Relaxed structures from a DFT study of these cases:
- tricarbonyl(trimethylenemethane)ruthenium adsorbed on a full inhibitor layer of 1-hexyne (bound by BuCCH → C6H9* + ½ H2; 5.6 per nm²) on bare TiN(100)
- the reaction Ru(tmm)(CO)3 → Ru(tmm)(CO)2* + CO* (Ru(tmm)(CO)3 = tricarbonyl(trimethylenemethane)ruthenium) at a full inhibitor layer of 1-hexyne (bound by BuCCH → C6H9* + ½ H2; 5.6 per nm²) on bare TiN(100)
- tricarbonyl(trimethylenemethane)ruthenium adsorbed on a full inhibitor layer of 1-hexyne (bound by BuCCH → C6H9* + ½ H2; 5.6 per nm²), less one molecule per cell, on bare TiN(100)
- the reaction Ru(tmm)(CO)3 → Ru(tmm)(CO)2* + CO* (Ru(tmm)(CO)3 = tricarbonyl(trimethylenemethane)ruthenium) at a full inhibitor layer of 1-hexyne (bound by BuCCH → C6H9* + ½ H2; 5.6 per nm²), less one molecule per cell, on bare TiN(100)

They can include metastable forms and reference structures, such as a clean host or a free molecule. Learned potentials proposed many of the starting structures, and made any amorphous part.

A slab (C61H87N80O3RuTi80), relaxed in r2SCAN+rVV10 with the first 80 atoms held:
312
Lattice="13.3585 0 0 0 13.3585 0 0 0 32.5" pbc="T T F"
N 0 0 6
N 6.679 0 6
Ti 4.676 0.668 6
Ti 11.355 0.668 6
N 2.672 1.336 6
N 9.351 1.336 6
Ti 0.668 2.004 6
Ti 7.347 2.004 6
N 5.343 2.672 6
N 12.023 2.672 6
Ti 3.34 3.34 6
Ti 10.019 3.34 6
N 1.336 4.008 6
N 8.015 4.008 6
Ti 6.011 4.676 6
Ti 12.691 4.676 6
N 4.008 5.343 6
N 10.687 5.343 6
Ti 2.004 6.011 6
Ti 8.683 6.011 6
N 0 6.679 6
N 6.679 6.679 6
Ti 4.676 7.347 6
Ti 11.355 7.347 6
N 2.672 8.015 6
N 9.351 8.015 6
Ti 0.668 8.683 6
Ti 7.347 8.683 6
N 5.343 9.351 6
N 12.023 9.351 6
Ti 3.34 10.019 6
Ti 10.019 10.019 6
N 1.336 10.687 6
N 8.015 10.687 6
Ti 6.011 11.355 6
Ti 12.691 11.355 6
N 4.008 12.023 6
N 10.687 12.023 6
Ti 2.004 12.691 6
Ti 8.683 12.691 6
Ti 0 0 8.112
Ti 6.679 0 8.112
N 4.676 0.668 8.112
N 11.355 0.668 8.112
Ti 2.672 1.336 8.112
Ti 9.351 1.336 8.112
N 0.668 2.004 8.112
N 7.347 2.004 8.112
Ti 5.343 2.672 8.112
Ti 12.023 2.672 8.112
N 3.34 3.34 8.112
N 10.019 3.34 8.112
Ti 1.336 4.008 8.112
Ti 8.015 4.008 8.112
N 6.011 4.676 8.112
N 12.691 4.676 8.112
Ti 4.008 5.343 8.112
Ti 10.687 5.343 8.112
N 2.004 6.011 8.112
N 8.683 6.011 8.112
Ti 0 6.679 8.112
Ti 6.679 6.679 8.112
N 4.676 7.347 8.112
N 11.355 7.347 8.112
Ti 2.672 8.015 8.112
Ti 9.351 8.015 8.112
N 0.668 8.683 8.112
N 7.347 8.683 8.112
Ti 5.343 9.351 8.112
Ti 12.023 9.351 8.112
N 3.34 10.019 8.112
N 10.019 10.019 8.112
Ti 1.336 10.687 8.112
Ti 8.015 10.687 8.112
N 6.011 11.355 8.112
N 12.691 11.355 8.112
Ti 4.008 12.023 8.112
Ti 10.687 12.023 8.112
N 2.004 12.691 8.112
N 8.683 12.691 8.112
N 13.357 0.002 10.245
Ti 4.683 0.669 10.234
Ti 11.353 0.675 10.231
N 2.672 1.342 10.249
Ti 0.659 2.009 10.23
Ti 7.343 2.007 10.234
N 12.021 2.675 10.248
Ti 3.336 3.333 10.233
Ti 10.018 3.342 10.232
N 8.015 4.009 10.25
Ti 6.014 4.679 10.233
Ti 12.689 4.682 10.234
Ti 2.012 6.012 10.231
Ti 8.681 6.012 10.233
Ti 4.672 7.341 10.232
Ti 11.351 7.353 10.231
N 2.671 8.017 10.249
N 9.349 8.016 10.247
Ti 0.656 8.651 10.229
Ti 7.341 8.688 10.233
N 12.022 9.354 10.247
Ti 3.374 10.008 10.23
Ti 10.016 10.013 10.228
N 1.337 10.685 10.25
Ti 6.008 11.363 10.233
Ti 12.659 11.367 10.221
N 4.006 12.025 10.247
N 10.68 12.025 10.248
Ti 2.013 12.723 10.223
Ti 8.687 12.694 10.234
N 6.681 0.002 10.251
N 9.348 1.34 10.251
N 5.342 2.675 10.253
N 1.334 4.01 10.252
N 4.009 5.34 10.25
N 10.685 5.347 10.251
N 0 6.675 10.252
N 6.679 6.682 10.253
N 5.348 9.35 10.254
N 8.013 10.691 10.251
Ti 13.352 0.004 12.248
Ti 1.335 10.682 12.227
N 4.685 0.672 12.319
N 11.344 0.661 12.307
Ti 9.349 1.343 12.256
N 0.675 2.008 12.31
N 7.337 1.998 12.318
Ti 5.338 2.681 12.261
N 3.324 3.325 12.308
N 10.032 3.345 12.314
Ti 1.333 4.015 12.259
N 6.027 4.681 12.311
N 12.676 4.661 12.309
Ti 10.685 5.349 12.257
N 2.022 6.012 12.313
N 8.674 6.008 12.317
Ti 6.677 6.689 12.261
N 4.662 7.33 12.311
N 11.367 7.352 12.307
Ti 2.677 8.01 12.253
N 7.368 8.688 12.306
Ti 12.017 9.362 12.253
N 10.008 10.016 12.312
Ti 8.012 10.694 12.255
N 6.001 11.345 12.313
N 12.711 11.356 12.308
Ti 4.005 12.032 12.253
N 1.989 12.671 12.308
N 8.695 12.696 12.318
N 0.667 8.693 12.366
N 3.334 10.025 12.375
Ti 6.674 0.019 12.516
Ti 2.658 1.342 12.493
Ti 12.019 2.688 12.513
Ti 8.011 4.026 12.515
Ti 4.005 5.347 12.513
Ti 13.352 6.703 12.493
Ti 9.345 8.034 12.506
Ti 5.338 9.368 12.511
Ti 10.679 12.032 12.493
C 2.689 0.995 14.54
C 4.134 4.968 14.541
C 0.094 6.373 14.528
C 9.486 7.823 14.543
C 5.534 9.013 14.533
C 10.905 11.782 14.54
C 12.124 2.41 14.555
C 8.13 3.786 14.555
C 6.78 13.111 14.553
H 13.276 9.28 15.189
H 0.697 10.863 15.328
C 2.816 0.273 15.527
C 4.361 4.231 15.498
C 0.379 5.698 15.514
C 5.775 8.308 15.511
C 11.458 11.276 15.513
C 7.074 12.408 15.519
C 12.355 1.749 15.565
C 8.382 3.145 15.573
C 9.781 7.21 15.566
H 2.106 8.012 15.637
H 2.889 9.601 15.582
C 0.197 10.066 15.902
H 5.154 2.452 16.232
C 2.393 8.88 16.239
H 7.827 10.589 16.162
H 3.283 11.734 16.233
H 13.213 0.036 16.338
H 1.271 3.999 16.306
H 6.56 6.548 16.289
H 9.225 1.435 16.38
H 10.648 5.524 16.398
C 12.277 10.647 16.53
C 4.613 3.332 16.608
C 6.027 7.44 16.644
C 7.453 11.524 16.602
C 2.989 12.713 16.636
C 12.626 0.89 16.701
C 8.673 2.319 16.726
C 0.737 4.891 16.66
C 10.127 6.43 16.734
C 1.174 9.49 16.915
H 9.38 12.407 16.949
H 3.652 2.944 16.973
H 5.065 7.074 17.028
H 3.139 8.548 16.964
H 11.723 9.846 17.032
H 11.68 0.464 17.061
H 7.73 1.934 17.137
H 13.179 4.517 17.135
H 2.027 12.554 17.142
H 4.989 13.308 17.148
H 2.55 5.899 17.227
H 9.206 6.084 17.22
H 6.561 11.238 17.174
H 11.944 7.446 17.273
H 12.546 11.37 17.312
H 10.441 3.327 17.428
H 6.393 4.238 17.406
H 7.801 8.397 17.397
H 1.009 1.857 17.516
H 0.657 8.732 17.517
C 8.516 12.096 17.545
H 1.481 10.278 17.615
C 1.595 5.631 17.691
C 4.039 13.139 17.666
C 9.474 3.01 17.835
C 5.395 3.96 17.766
C 11 7.166 17.756
C 6.822 8.091 17.781
C 0.018 1.545 17.864
H 1.103 6.572 17.958
H 8.126 12.994 18.037
H 3.748 0.737 18.113
H 8.953 3.922 18.148
H 4.905 4.891 18.07
H 10.504 8.098 18.053
H 6.31 9.003 18.107
H 9.357 10.2 18.062
H 12.852 2.454 18.174
H 4.425 11.119 18.282
H 5.964 2.082 18.65
H 7.481 6.23 18.634
C 8.945 11.072 18.584
H 10.228 1.202 18.714
H 2.35 3.878 18.689
H 11.781 5.393 18.681
H 0.623 13.027 18.73
C 4.209 12.086 18.752
C 1.83 4.808 18.949
C 9.684 2.097 19.035
C 5.505 3.026 18.964
C 11.27 6.313 18.987
C 6.99 7.152 18.967
H 10.866 11.961 19.045
C 0.151 0.604 19.054
H 8.064 10.711 19.127
H 6.269 12.552 19.226
H 4.497 2.767 19.311
H 6 6.849 19.327
H 3.256 11.957 19.282
H 12.509 0.325 19.406
H 8.71 1.743 19.394
H 0.863 4.504 19.369
H 10.315 5.995 19.421
H 3.601 5.875 19.611
H 13.057 7.362 19.634
C 9.97 11.616 19.567
C 5.312 12.436 19.742
H 11.406 3.141 19.847
H 7.314 3.88 19.804
H 8.774 8.084 19.777
H 1.974 1.432 19.894
O 4.088 8.818 19.942
C 2.623 5.575 19.997
C 12.096 7.035 20.041
O 13.19 10.562 19.966
C 6.298 3.628 20.116
C 7.779 7.774 20.109
H 9.565 12.463 20.128
C 0.949 1.206 20.201
C 10.43 2.773 20.176
H 5.096 0.017 20.256
H 2.095 6.489 20.281
H 10.283 10.855 20.285
H 11.576 7.925 20.406
H 0.495 2.139 20.546
H 5.829 4.548 20.476
H 7.271 8.663 20.494
H 5.438 11.661 20.502
H 9.87 3.632 20.558
C 3.326 9.246 20.681
C 0.69 10.345 20.691
H 2.787 4.981 20.9
H 12.3 6.387 20.897
H 7.905 7.075 20.939
H 10.598 2.086 21.009
H 6.369 2.937 20.958
H 1 0.528 21.055
Ru 2.069 9.937 21.951
C 2.806 11.693 22.107
O 3.235 12.738 22.289
H 1.846 7.133 22.472
H 0.163 7.872 22.456
C 1.217 7.99 22.676
H 3.689 8.287 23.625
H 13.104 10.009 23.608
C 1.611 8.905 23.699
C 3.021 9.119 23.808
C 0.809 10.084 23.798
H 3.382 9.881 24.488
H 1.116 10.87 24.477

A slab (C61H87N80O3RuTi80), relaxed in r2SCAN+rVV10 with the first 80 atoms held:
312
Lattice="13.3585 0 0 0 13.3585 0 0 0 32.5" pbc="T T F"
N 0 0 6
N 6.679 0 6
Ti 4.676 0.668 6
Ti 11.355 0.668 6
N 2.672 1.336 6
N 9.351 1.336 6
Ti 0.668 2.004 6
Ti 7.347 2.004 6
N 5.343 2.672 6
N 12.023 2.672 6
Ti 3.34 3.34 6
Ti 10.019 3.34 6
N 1.336 4.008 6
N 8.015 4.008 6
Ti 6.011 4.676 6
Ti 12.691 4.676 6
N 4.008 5.343 6
N 10.687 5.343 6
Ti 2.004 6.011 6
Ti 8.683 6.011 6
N 0 6.679 6
N 6.679 6.679 6
Ti 4.676 7.347 6
Ti 11.355 7.347 6
N 2.672 8.015 6
N 9.351 8.015 6
Ti 0.668 8.683 6
Ti 7.347 8.683 6
N 5.343 9.351 6
N 12.023 9.351 6
Ti 3.34 10.019 6
Ti 10.019 10.019 6
N 1.336 10.687 6
N 8.015 10.687 6
Ti 6.011 11.355 6
Ti 12.691 11.355 6
N 4.008 12.023 6
N 10.687 12.023 6
Ti 2.004 12.691 6
Ti 8.683 12.691 6
Ti 0 0 8.112
Ti 6.679 0 8.112
N 4.676 0.668 8.112
N 11.355 0.668 8.112
Ti 2.672 1.336 8.112
Ti 9.351 1.336 8.112
N 0.668 2.004 8.112
N 7.347 2.004 8.112
Ti 5.343 2.672 8.112
Ti 12.023 2.672 8.112
N 3.34 3.34 8.112
N 10.019 3.34 8.112
Ti 1.336 4.008 8.112
Ti 8.015 4.008 8.112
N 6.011 4.676 8.112
N 12.691 4.676 8.112
Ti 4.008 5.343 8.112
Ti 10.687 5.343 8.112
N 2.004 6.011 8.112
N 8.683 6.011 8.112
Ti 0 6.679 8.112
Ti 6.679 6.679 8.112
N 4.676 7.347 8.112
N 11.355 7.347 8.112
Ti 2.672 8.015 8.112
Ti 9.351 8.015 8.112
N 0.668 8.683 8.112
N 7.347 8.683 8.112
Ti 5.343 9.351 8.112
Ti 12.023 9.351 8.112
N 3.34 10.019 8.112
N 10.019 10.019 8.112
Ti 1.336 10.687 8.112
Ti 8.015 10.687 8.112
N 6.011 11.355 8.112
N 12.691 11.355 8.112
Ti 4.008 12.023 8.112
Ti 10.687 12.023 8.112
N 2.004 12.691 8.112
N 8.683 12.691 8.112
N -0.001 0.003 10.245
N 6.685 0.001 10.249
Ti 4.684 0.668 10.233
Ti 11.354 0.675 10.231
Ti 0.664 2.009 10.235
Ti 7.348 2.006 10.235
N 12.024 2.676 10.248
Ti 3.338 3.334 10.238
Ti 10.019 3.343 10.234
N 8.015 4.009 10.247
Ti 6.013 4.678 10.234
Ti 12.691 4.682 10.238
N 4.008 5.34 10.248
Ti 2.011 6.009 10.232
Ti 8.681 6.011 10.233
N 13.357 6.674 10.247
Ti 4.672 7.341 10.233
Ti 11.349 7.35 10.231
N 2.671 8.016 10.247
N 9.347 8.016 10.245
Ti 0.657 8.653 10.227
Ti 7.341 8.688 10.235
N 5.346 9.351 10.248
N 12.02 9.352 10.242
Ti 3.367 10.013 10.232
Ti 10.013 10.015 10.229
N 1.336 10.686 10.248
Ti 6.008 11.362 10.232
Ti 12.661 11.366 10.221
N 4.006 12.026 10.249
N 10.682 12.025 10.244
Ti 2.013 12.719 10.225
Ti 8.69 12.692 10.234
N 2.674 1.341 10.254
N 9.351 1.34 10.252
N 5.345 2.675 10.253
N 1.336 4.009 10.254
N 10.685 5.345 10.253
N 6.679 6.682 10.252
N 8.012 10.691 10.253
Ti 13.355 0.003 12.244
Ti 2.672 8.008 12.248
Ti 12.01 9.357 12.241
Ti 1.334 10.683 12.246
N 4.704 0.669 12.305
N 11.35 0.661 12.311
Ti 9.354 1.34 12.258
N 0.68 2.004 12.341
N 7.343 1.994 12.323
Ti 5.344 2.673 12.259
N 3.332 3.323 12.321
N 10.022 3.347 12.318
Ti 1.34 4.012 12.26
N 6.016 4.682 12.316
N 12.685 4.672 12.328
Ti 10.684 5.349 12.258
N 2.015 6.012 12.312
N 8.676 6.008 12.318
Ti 6.678 6.689 12.258
N 4.666 7.336 12.32
N 11.359 7.352 12.316
N 0.664 8.69 12.335
N 7.355 8.689 12.313
N 10.01 10.017 12.316
Ti 8.011 10.694 12.261
N 6 11.35 12.305
N 12.703 11.355 12.301
Ti 4.004 12.039 12.259
N 1.986 12.675 12.308
N 8.706 12.693 12.31
N 3.327 10.026 12.358
Ti 6.682 0.008 12.511
Ti 2.666 1.332 12.504
Ti 12.023 2.686 12.502
Ti 8.014 4.025 12.513
Ti 4.011 5.353 12.516
Ti 13.35 6.7 12.498
Ti 9.345 8.033 12.503
Ti 5.323 9.373 12.495
Ti 10.693 12.028 12.499
H 0.639 10.061 14.406
C 2.913 0.881 14.528
C 11.981 2.503 14.549
C 9.392 7.875 14.547
C 5.439 9.188 14.541
C 10.922 11.803 14.55
C 6.874 13.019 14.542
C 8.017 3.843 14.557
C 4.032 5.083 14.558
C 0.115 6.587 14.552
H 2.127 10.875 14.996
H 0.553 11.696 15.103
C 1.057 10.731 15.174
C 3.267 0.183 15.477
C 7.213 12.368 15.528
C 4.067 4.439 15.604
C 5.75 8.68 15.614
C 11.304 11.386 15.641
C 11.9 2.091 15.701
C 8.046 3.312 15.664
C 0.433 6.209 15.675
C 9.444 7.373 15.665
H 12.376 8.951 16.063
H 4.309 11.877 16.181
H 8.319 10.807 16.346
C 0.822 10.054 16.521
H 1.435 9.146 16.562
C 3.652 12.668 16.572
H 4.914 2.904 16.72
H 6.4 7.008 16.653
C 7.611 11.58 16.679
H 3.176 3.009 16.821
C 4.088 3.623 16.801
H 1.491 4.822 16.779
C 12.734 9.667 16.811
H 0.119 0.163 16.924
H 8.892 1.872 16.893
C 8.084 2.613 16.931
H 10.218 5.92 16.93
C 6.124 8.051 16.861
C 11.739 10.843 16.915
C 11.847 1.568 17.048
H 7.16 2.029 17.037
C 0.833 5.681 16.962
C 9.48 6.731 16.96
H 2.754 12.161 16.951
H 11.1 0.764 17.091
H 8.513 6.244 17.137
H 6.733 11.038 17.057
H 12.357 4.599 17.277
H 7.028 8.536 17.25
H 1.182 10.716 17.319
H 5.3 0.413 17.411
H 0.614 1.771 17.391
H 9.185 12.826 17.446
C 13.191 1.019 17.546
H 1.447 6.418 17.5
H 4.182 7.462 17.545
H 10.855 10.494 17.463
H 12.179 11.635 17.535
H 11.498 2.348 17.74
H 12.718 9.142 17.774
C 8.243 12.401 17.81
C 4.346 13.354 17.752
C 13.029 5.237 17.859
C 5.012 8.069 17.918
H 10.825 8.036 18.022
H 4.632 9.092 18.019
H 7.592 13.247 18.05
H 3.735 0.838 18.089
H 9.208 4.059 18.071
C 4.219 4.407 18.11
H 5.165 4.957 18.099
C 9.8 7.668 18.13
H 9.152 8.55 18.077
C 8.27 3.502 18.164
H 7.468 4.25 18.196
H 3.427 5.162 18.166
H 12.446 6.117 18.157
H 5.223 11.571 18.574
H 0.613 3.541 18.777
H 9.12 10.717 18.823
H 1.805 9.138 18.914
C 4.571 12.387 18.907
C 13.11 0.622 19.012
H 1.292 12.454 19.011
C 0.171 4.493 19.092
H 6.096 6.651 19.119
C 8.487 11.579 19.067
H 12.289 13.268 19.148
H 3.613 11.921 19.171
H 4.963 2.767 19.285
H 3.218 2.926 19.295
C 4.151 3.503 19.332
C 5.495 7.555 19.272
H 1.88 0.709 19.416
H 9.097 1.969 19.417
H 7.534 11.167 19.415
C 1.041 0.019 19.543
H 7.354 2.097 19.501
C 8.274 2.692 19.452
H 10.197 6.039 19.464
C 9.629 6.975 19.473
H 7.204 8.883 19.496
H 12.844 1.503 19.606
H 0.986 5.063 19.554
H 8.579 6.685 19.597
H 11.596 3.697 19.682
H 0.162 7.512 19.778
H 6.118 0.172 19.907
H 4.636 7.244 19.872
C 2.322 9.073 19.864
H 3.291 9.554 19.91
H 10.075 12.827 19.855
C 12.436 4.244 20.122
C 6.316 8.575 20.05
O 12.109 10.859 20.147
C 5.163 13.054 20.14
C 9.132 12.384 20.186
H 5.73 9.479 20.251
H 4.492 0.467 20.526
H 12.041 5.187 20.509
H 8.478 13.196 20.51
C 4.221 4.269 20.645
C 10.074 7.837 20.645
H 11.141 8.07 20.576
H 0.967 13.14 20.605
C 8.391 3.554 20.7
H 9.329 4.114 20.707
H 7.575 4.28 20.749
H 5.158 4.825 20.728
H 3.405 4.994 20.717
C 0.719 7.482 20.708
C 2.071 7.95 20.712
H 9.534 8.788 20.663
C 12.97 10.376 20.727
H 5.338 12.336 20.945
H 12.802 3.662 20.971
H 6.653 8.174 21.009
H 9.349 11.76 21.055
H 0.429 6.709 21.409
H 4.152 3.6 21.505
H 8.355 2.951 21.61
H 9.905 7.338 21.602
Ru 1.03 9.488 21.645
C 2.687 8.013 22.001
H 3.667 8.467 22.088
C 1.983 11.037 22.245
O 2.6 11.94 22.581
H 2.446 7.252 22.733
C 0.053 9.153 23.258
O 12.833 8.909 24.213

A slab (C54H81N80Ti80), relaxed in r2SCAN+rVV10 with the first 80 atoms held:
295
Lattice="13.3585 0 0 0 13.3585 0 0 0 27.5" pbc="T T F"
N 0 0 6
N 6.679 0 6
Ti 4.676 0.668 6
Ti 11.355 0.668 6
N 2.672 1.336 6
N 9.351 1.336 6
Ti 0.668 2.004 6
Ti 7.347 2.004 6
N 5.343 2.672 6
N 12.023 2.672 6
Ti 3.34 3.34 6
Ti 10.019 3.34 6
N 1.336 4.008 6
N 8.015 4.008 6
Ti 6.011 4.676 6
Ti 12.691 4.676 6
N 4.008 5.343 6
N 10.687 5.343 6
Ti 2.004 6.011 6
Ti 8.683 6.011 6
N 0 6.679 6
N 6.679 6.679 6
Ti 4.676 7.347 6
Ti 11.355 7.347 6
N 2.672 8.015 6
N 9.351 8.015 6
Ti 0.668 8.683 6
Ti 7.347 8.683 6
N 5.343 9.351 6
N 12.023 9.351 6
Ti 3.34 10.019 6
Ti 10.019 10.019 6
N 1.336 10.687 6
N 8.015 10.687 6
Ti 6.011 11.355 6
Ti 12.691 11.355 6
N 4.008 12.023 6
N 10.687 12.023 6
Ti 2.004 12.691 6
Ti 8.683 12.691 6
Ti 0 0 8.112
Ti 6.679 0 8.112
N 4.676 0.668 8.112
N 11.355 0.668 8.112
Ti 2.672 1.336 8.112
Ti 9.351 1.336 8.112
N 0.668 2.004 8.112
N 7.347 2.004 8.112
Ti 5.343 2.672 8.112
Ti 12.023 2.672 8.112
N 3.34 3.34 8.112
N 10.019 3.34 8.112
Ti 1.336 4.008 8.112
Ti 8.015 4.008 8.112
N 6.011 4.676 8.112
N 12.691 4.676 8.112
Ti 4.008 5.343 8.112
Ti 10.687 5.343 8.112
N 2.004 6.011 8.112
N 8.683 6.011 8.112
Ti 0 6.679 8.112
Ti 6.679 6.679 8.112
N 4.676 7.347 8.112
N 11.355 7.347 8.112
Ti 2.672 8.015 8.112
Ti 9.351 8.015 8.112
N 0.668 8.683 8.112
N 7.347 8.683 8.112
Ti 5.343 9.351 8.112
Ti 12.023 9.351 8.112
N 3.34 10.019 8.112
N 10.019 10.019 8.112
Ti 1.336 10.687 8.112
Ti 8.015 10.687 8.112
N 6.011 11.355 8.112
N 12.691 11.355 8.112
Ti 4.008 12.023 8.112
Ti 10.687 12.023 8.112
N 2.004 12.691 8.112
N 8.683 12.691 8.112
N 0 0.003 10.246
Ti 4.682 0.667 10.236
Ti 11.356 0.676 10.232
N 2.673 1.342 10.249
Ti 0.662 2.009 10.233
Ti 7.344 2.002 10.234
N 12.022 2.676 10.246
Ti 3.337 3.332 10.236
Ti 10.018 3.342 10.231
N 8.014 4.007 10.249
Ti 6.012 4.677 10.233
Ti 12.69 4.683 10.235
N 4.007 5.339 10.246
Ti 2.01 6.011 10.23
Ti 8.68 6.011 10.232
N 0 6.675 10.247
Ti 4.671 7.341 10.23
Ti 11.351 7.351 10.229
N 2.67 8.016 10.247
N 9.348 8.015 10.247
Ti 0.656 8.651 10.226
Ti 7.341 8.687 10.235
N 5.348 9.349 10.25
N 12.022 9.355 10.246
Ti 3.374 10.008 10.226
Ti 10.014 10.013 10.23
N 1.337 10.688 10.247
Ti 6.011 11.361 10.231
Ti 12.659 11.369 10.222
N 4.007 12.024 10.247
N 10.681 12.025 10.248
Ti 2.016 12.727 10.225
Ti 8.69 12.693 10.235
N 6.682 -0.001 10.252
N 9.35 1.339 10.253
N 5.343 2.673 10.253
N 1.335 4.009 10.254
N 10.685 5.346 10.252
N 6.678 6.681 10.252
N 8.014 10.69 10.253
Ti 13.357 0.006 12.249
Ti 2.672 8.012 12.249
Ti 12.017 9.36 12.249
Ti 1.337 10.687 12.22
N 4.685 0.668 12.335
N 11.349 0.661 12.313
Ti 9.35 1.341 12.26
N 0.668 2.01 12.32
N 7.337 1.987 12.313
Ti 5.342 2.677 12.26
N 3.334 3.338 12.314
N 10.023 3.348 12.31
Ti 1.333 4.011 12.259
N 6.021 4.678 12.31
N 12.682 4.668 12.318
Ti 10.684 5.351 12.259
N 2.014 6.013 12.319
N 8.672 6 12.313
Ti 6.676 6.684 12.26
N 4.663 7.335 12.301
N 11.364 7.355 12.301
N 7.364 8.685 12.312
N 10.01 10.01 12.312
Ti 8.013 10.691 12.26
N 6 11.34 12.303
N 12.712 11.357 12.319
Ti 4.01 12.027 12.25
N 1.998 12.68 12.339
N 8.699 12.695 12.315
N 0.669 8.699 12.357
N 3.331 10.024 12.362
Ti 6.683 0.009 12.518
Ti 2.668 1.334 12.505
Ti 12.017 2.691 12.508
Ti 8.014 4.021 12.504
Ti 3.999 5.351 12.51
Ti 13.355 6.702 12.494
Ti 9.348 8.03 12.5
Ti 5.326 9.361 12.502
Ti 10.693 12.035 12.496
C 8.054 3.728 14.545
C 4.143 5.148 14.549
C 0.018 6.514 14.538
C 9.47 7.743 14.537
C 5.481 9.052 14.535
C 10.829 11.762 14.544
C 6.814 13.007 14.546
C 2.671 1.257 14.568
C 11.977 2.507 14.555
C 5.86 8.464 15.544
C 7.031 12.303 15.531
C 8.136 3.068 15.578
C 4.512 4.623 15.596
C 9.641 7.084 15.559
C 11.047 11.131 15.575
C 11.975 1.982 15.665
C 0.142 6.056 15.669
C 2.657 1.08 15.782
H 7.804 10.53 16.285
H 8.816 1.357 16.53
H 10.462 5.432 16.518
H 6.346 6.685 16.497
H 11.824 9.415 16.453
H 4.961 2.869 16.602
C 9.793 6.272 16.749
C 6.399 7.765 16.692
C 7.274 11.419 16.655
H 12.572 0.353 16.785
C 8.224 2.249 16.77
C 5.012 3.954 16.777
H 7.469 8.005 16.756
C 11.29 10.326 16.755
C 12.03 1.295 16.937
H 6.08 4.188 16.881
H 0.906 4.594 16.931
H 7.224 1.871 17.021
C 0.316 5.517 16.999
H 8.822 5.818 16.985
H 6.308 11.054 17.028
H 10.328 9.976 17.149
H 3.652 12.28 17.135
C 2.644 0.829 17.209
H 11.018 1 17.246
H 12.697 5.218 17.401
H 9.044 12.369 17.434
H 4.72 0.272 17.455
H 1.665 0.423 17.493
H 13.055 11.329 17.491
H 2.004 6.704 17.611
H 0.332 2.414 17.718
H 9.833 3.312 17.728
C 3.731 13.22 17.693
H 2.742 1.777 17.756
H 11.322 7.407 17.763
C 8.067 12.041 17.808
C 12.07 11.03 17.871
C 8.827 2.962 17.984
H 3.232 4.013 17.996
C 0.991 6.49 17.97
C 10.313 7.036 17.971
H 0.451 7.444 17.952
H 4.683 7.766 18.007
C 5.733 8.078 18.035
C 12.704 2.088 18.061
C 4.29 4.287 18.085
H 9.688 7.922 18.132
H 11.552 11.954 18.15
H 8.238 3.859 18.207
H 5.73 9.161 18.193
H 7.549 12.939 18.16
H 12.133 3.002 18.261
H 4.313 5.37 18.253
H 8.791 10.182 18.616
H 12.733 9.211 18.796
H 9.452 1.162 18.977
H 6.446 6.312 19.037
C 8.247 11.068 18.967
H 13.348 0.327 19.107
H 4.916 2.484 19.071
H 10.969 5.316 19.082
H 7.522 7.69 19.149
C 12.234 10.14 19.094
C 8.877 2.065 19.212
C 10.313 6.183 19.23
C 6.465 7.4 19.185
H 4.646 11.061 19.207
C 3.602 12.959 19.188
C 12.841 1.271 19.337
C 4.928 3.564 19.264
H 5.987 3.845 19.322
H 7.265 10.705 19.291
H 7.862 1.719 19.445
H 1.593 5.009 19.407
H 9.309 5.773 19.384
C 1.034 5.951 19.392
H 2.61 12.538 19.392
H 11.244 9.845 19.458
H 5.672 12.451 19.563
H 3.64 0.555 19.728
H 11.845 0.995 19.704
H 0.016 5.703 19.714
C 4.678 12.025 19.721
H 0.667 11.069 19.884
H 9.954 12.077 19.851
H 2.67 7.203 20.048
H 1.264 2.245 20.076
C 8.975 11.691 20.15
H 10.492 3.097 20.228
C 13.019 10.803 20.216
H 11.749 7.369 20.347
C 0.253 2.009 20.421
C 9.475 2.752 20.432
C 1.658 6.939 20.365
H 1.078 7.865 20.405
C 10.745 6.955 20.469
H 3.201 3.541 20.579
C 4.245 3.864 20.591
H 4.843 7.452 20.627
C 5.891 7.751 20.55
H 12.528 11.721 20.551
H 8.405 12.529 20.559
H 13.126 2.953 20.681
H 8.884 3.626 20.719
H 10.067 7.792 20.66
H 5.936 8.83 20.724
H 4.254 4.937 20.8
H 4.56 11.839 20.79
H 9.134 10.969 20.954
H 13.119 10.144 21.082
H 0.343 1.414 21.332
H 9.517 2.079 21.291
H 4.74 3.356 21.421
H 10.749 6.319 21.357
H 1.718 6.536 21.377
H 6.438 7.259 21.356
